Relaxed structures: I4/mcm CuAl2(101) on I4/mmm K2HgO2(001)

4 cells of CuAl2(101) on 6 of K2HgO2(001), with [10-1] along [010]; the film is strained by +0.5% and −3.4% in the plane and +1.8% along its normal. The learned potential PET-MAD placed the film on the substrate, for up to three pairs of terminations. DFT then relaxed up to 6 Å on each side of the interface, with the rest of the substrate held and the rest of the film rigid, and the same atoms of each slab alone.

The interface (56 Al, 28 Cu, 18 Hg, 36 K and 36 O atoms), relaxed in r2SCAN+rVV10:
174
Lattice="7.7119 0 0 0 11.5679 0 0 0 48" pbc="T T F"
K 1.935 1.931 7.18
K 5.791 1.931 7.18
K 1.935 5.787 7.18
K 5.791 5.787 7.18
K 1.935 9.643 7.18
K 5.791 9.643 7.18
O 0.008 0.003 7.601
O 3.864 0.003 7.601
O 0.008 3.859 7.601
O 3.864 3.859 7.601
O 0.008 7.715 7.601
O 3.864 7.715 7.601
Hg 0.004 0.003 9.575
Hg 3.86 0.003 9.575
Hg 0.004 3.859 9.575
Hg 3.86 3.859 9.575
Hg 0.004 7.715 9.575
Hg 3.86 7.715 9.575
O 3.851 -0.001 11.546
O 7.707 -0.001 11.546
O 3.851 3.855 11.546
O 7.707 3.855 11.546
O 3.851 7.711 11.546
O 7.707 7.711 11.546
K 1.928 1.928 11.931
K 5.784 1.928 11.931
K 1.928 5.784 11.931
K 5.784 5.784 11.931
K 1.928 9.64 11.931
K 5.784 9.64 11.931
K 0 0 14.171
K 3.856 0 14.171
K 0 3.856 14.171
K 3.856 3.856 14.171
K 0 7.712 14.171
K 3.856 7.712 14.171
O 1.928 1.928 14.562
O 5.784 1.928 14.562
O 1.928 5.784 14.562
O 5.784 5.784 14.562
O 1.928 9.64 14.562
O 5.784 9.64 14.562
Hg 1.928 1.928 16.548
Hg 5.784 1.928 16.548
Hg 1.928 5.784 16.548
Hg 5.784 5.784 16.548
Hg 1.928 9.64 16.548
Hg 5.784 9.64 16.548
O 1.928 1.928 18.534
O 5.784 1.928 18.534
O 1.928 5.784 18.534
O 5.784 5.784 18.534
O 1.928 9.64 18.534
O 5.784 9.64 18.534
K 0 0 18.925
K 3.856 0 18.925
K 0 3.856 18.925
K 3.856 3.856 18.925
K 0 7.712 18.925
K 3.856 7.712 18.925
K 1.928 1.928 21.165
K 5.784 1.928 21.165
K 1.928 5.784 21.165
K 5.784 5.784 21.165
K 1.928 9.64 21.165
K 5.784 9.64 21.165
O 7.71 0 21.528
O 3.854 3.858 21.531
O 3.855 7.711 21.534
O 3.859 -0.001 21.606
O 0.002 3.851 21.561
O 0 7.718 21.563
Hg 0.016 3.836 23.531
Hg 3.856 3.862 23.5
Hg 0.013 7.73 23.533
Hg 3.864 7.706 23.504
Hg 7.711 11.563 23.498
Hg 3.877 11.561 23.578
O 0.026 3.838 25.496
O 3.863 3.859 25.46
O 0.02 7.721 25.499
O 3.875 7.703 25.464
O 0.008 11.561 25.456
O 3.884 11.56 25.551
K 1.955 1.912 25.949
K 5.79 1.931 25.882
K 1.924 5.779 25.943
K 5.825 5.788 25.88
K 1.955 9.65 25.864
K 5.795 9.615 25.995
Al 3.967 11.525 28.839
Al 0.095 2.882 28.922
Al 0.194 8.535 28.926
Al 4.024 5.687 28.986
Cu 5.724 1.613 29.188
Cu 1.87 4.518 29.2
Cu 5.728 7.41 29.186
Cu 1.871 10.29 29.178
Al 3.453 2.629 29.517
Al 7.299 5.524 29.539
Al 3.448 8.401 29.485
Al 7.314 11.293 29.463
Al 1.927 0.723 30.735
Al 5.794 9.41 30.734
Al 5.779 3.613 30.764
Al 1.934 6.517 30.763
Cu 7.313 1.623 31.123
Cu 7.31 7.419 31.147
Cu 3.459 10.305 31.114
Cu 3.452 4.519 31.153
Al 4.996 0.689 31.41
Al 1.143 3.583 31.438
Al 1.144 9.382 31.431
Al 5.003 6.492 31.455
Al 7.292 11.194 32.648
Al 3.446 2.507 32.653
Al 7.301 5.407 32.657
Al 3.437 8.309 32.652
Cu 1.103 1.608 33.012
Cu 4.962 4.501 33.023
Cu 1.105 7.401 33.02
Cu 4.958 10.291 33.008
Al 6.466 2.511 33.308
Al 2.607 5.408 33.322
Al 6.461 8.305 33.315
Al 2.61 11.192 33.3
Al 4.929 0.697 34.579
Al 1.073 3.589 34.579
Al 4.929 6.481 34.579
Al 1.073 9.373 34.579
Cu 2.588 1.6 34.898
Cu 6.444 4.492 34.898
Cu 2.588 7.384 34.898
Cu 6.444 10.276 34.898
Al 0.244 0.703 35.219
Al 4.1 3.595 35.219
Al 0.244 6.487 35.219
Al 4.1 9.379 35.219
Al 6.435 2.525 36.479
Al 2.579 5.417 36.479
Al 6.435 8.309 36.479
Al 2.579 11.201 36.479
Cu 4.098 1.61 36.784
Cu 0.242 4.502 36.784
Cu 4.098 7.394 36.784
Cu 0.242 10.286 36.784
Al 1.757 2.518 37.127
Al 5.613 5.41 37.127
Al 1.757 8.302 37.127
Al 5.613 11.194 37.127
Al 0.209 0.676 38.358
Al 4.065 3.568 38.358
Al 0.209 6.46 38.358
Al 4.065 9.352 38.358
Cu 5.635 1.625 38.675
Cu 1.779 4.517 38.675
Cu 5.635 7.409 38.675
Cu 1.779 10.301 38.675
Al 3.331 0.708 39.046
Al 7.187 3.6 39.046
Al 3.331 6.492 39.046
Al 7.187 9.384 39.046
Al 1.819 2.638 40.333
Al 5.675 5.53 40.333
Al 1.819 8.422 40.333
Al 5.675 11.314 40.333
Cu 7.252 1.62 40.656
Cu 3.396 4.512 40.656
Cu 7.252 7.404 40.656
Cu 3.396 10.296 40.656
Al 5.128 2.838 40.826
Al 1.272 5.73 40.826
Al 5.128 8.622 40.826
Al 1.272 11.514 40.826

The strained slab of I4/mcm CuAl2(101) alone (56 Al and 28 Cu atoms), relaxed in r2SCAN+rVV10:
84
Lattice="7.7119 0 0 0 11.5679 0 0 0 25.6" pbc="T T F"
Al 0.225 2.813 6.836
Al 4.081 5.706 6.836
Al 0.225 8.598 6.836
Al 4.081 11.49 6.836
Cu 5.786 1.637 7.085
Cu 1.93 4.529 7.085
Cu 5.786 7.421 7.085
Cu 1.93 10.313 7.085
Al 3.5 2.629 7.409
Al 7.356 5.521 7.409
Al 3.5 8.413 7.409
Al 7.356 11.305 7.409
Al 1.986 0.736 8.656
Al 5.842 3.627 8.656
Al 1.986 6.519 8.656
Al 5.842 9.411 8.656
Cu 7.37 1.64 9.042
Cu 3.514 4.532 9.042
Cu 7.37 7.424 9.042
Cu 3.514 10.316 9.042
Al 5.064 0.709 9.339
Al 1.208 3.601 9.339
Al 5.064 6.493 9.339
Al 1.208 9.385 9.338
Al 3.504 2.527 10.558
Al 7.36 5.419 10.558
Al 3.504 8.311 10.558
Al 7.36 11.203 10.558
Cu 1.167 1.623 10.923
Cu 5.023 4.515 10.923
Cu 1.167 7.407 10.923
Cu 5.023 10.299 10.923
Al 6.527 2.528 11.217
Al 2.671 5.42 11.217
Al 6.527 8.312 11.217
Al 2.671 11.204 11.217
Al 4.995 0.707 12.485
Al 1.139 3.599 12.485
Al 4.995 6.492 12.485
Al 1.139 9.383 12.485
Cu 2.655 1.61 12.804
Cu 6.511 4.502 12.804
Cu 2.655 7.394 12.804
Cu 6.511 10.286 12.804
Al 0.311 0.713 13.125
Al 4.167 3.605 13.125
Al 0.311 6.497 13.125
Al 4.167 9.389 13.125
Al 6.502 2.535 14.385
Al 2.646 5.427 14.385
Al 6.502 8.319 14.385
Al 2.646 11.211 14.385
Cu 4.165 1.62 14.69
Cu 0.309 4.512 14.69
Cu 4.165 7.404 14.69
Cu 0.309 10.296 14.69
Al 1.824 2.528 15.033
Al 5.68 5.42 15.033
Al 1.824 8.312 15.033
Al 5.68 11.204 15.033
Al 0.275 0.686 16.264
Al 4.131 3.578 16.264
Al 0.275 6.47 16.264
Al 4.131 9.362 16.264
Cu 5.702 1.635 16.581
Cu 1.846 4.527 16.581
Cu 5.702 7.419 16.581
Cu 1.846 10.311 16.581
Al 3.398 0.718 16.952
Al 7.254 3.61 16.952
Al 3.398 6.502 16.952
Al 7.254 9.394 16.952
Al 1.886 2.648 18.239
Al 5.742 5.54 18.239
Al 1.886 8.432 18.239
Al 5.742 11.324 18.239
Cu 7.319 1.63 18.562
Cu 3.463 4.522 18.562
Cu 7.319 7.414 18.562
Cu 3.463 10.306 18.562
Al 5.195 2.849 18.732
Al 1.339 5.74 18.732
Al 5.195 8.633 18.732
Al 1.339 11.524 18.732
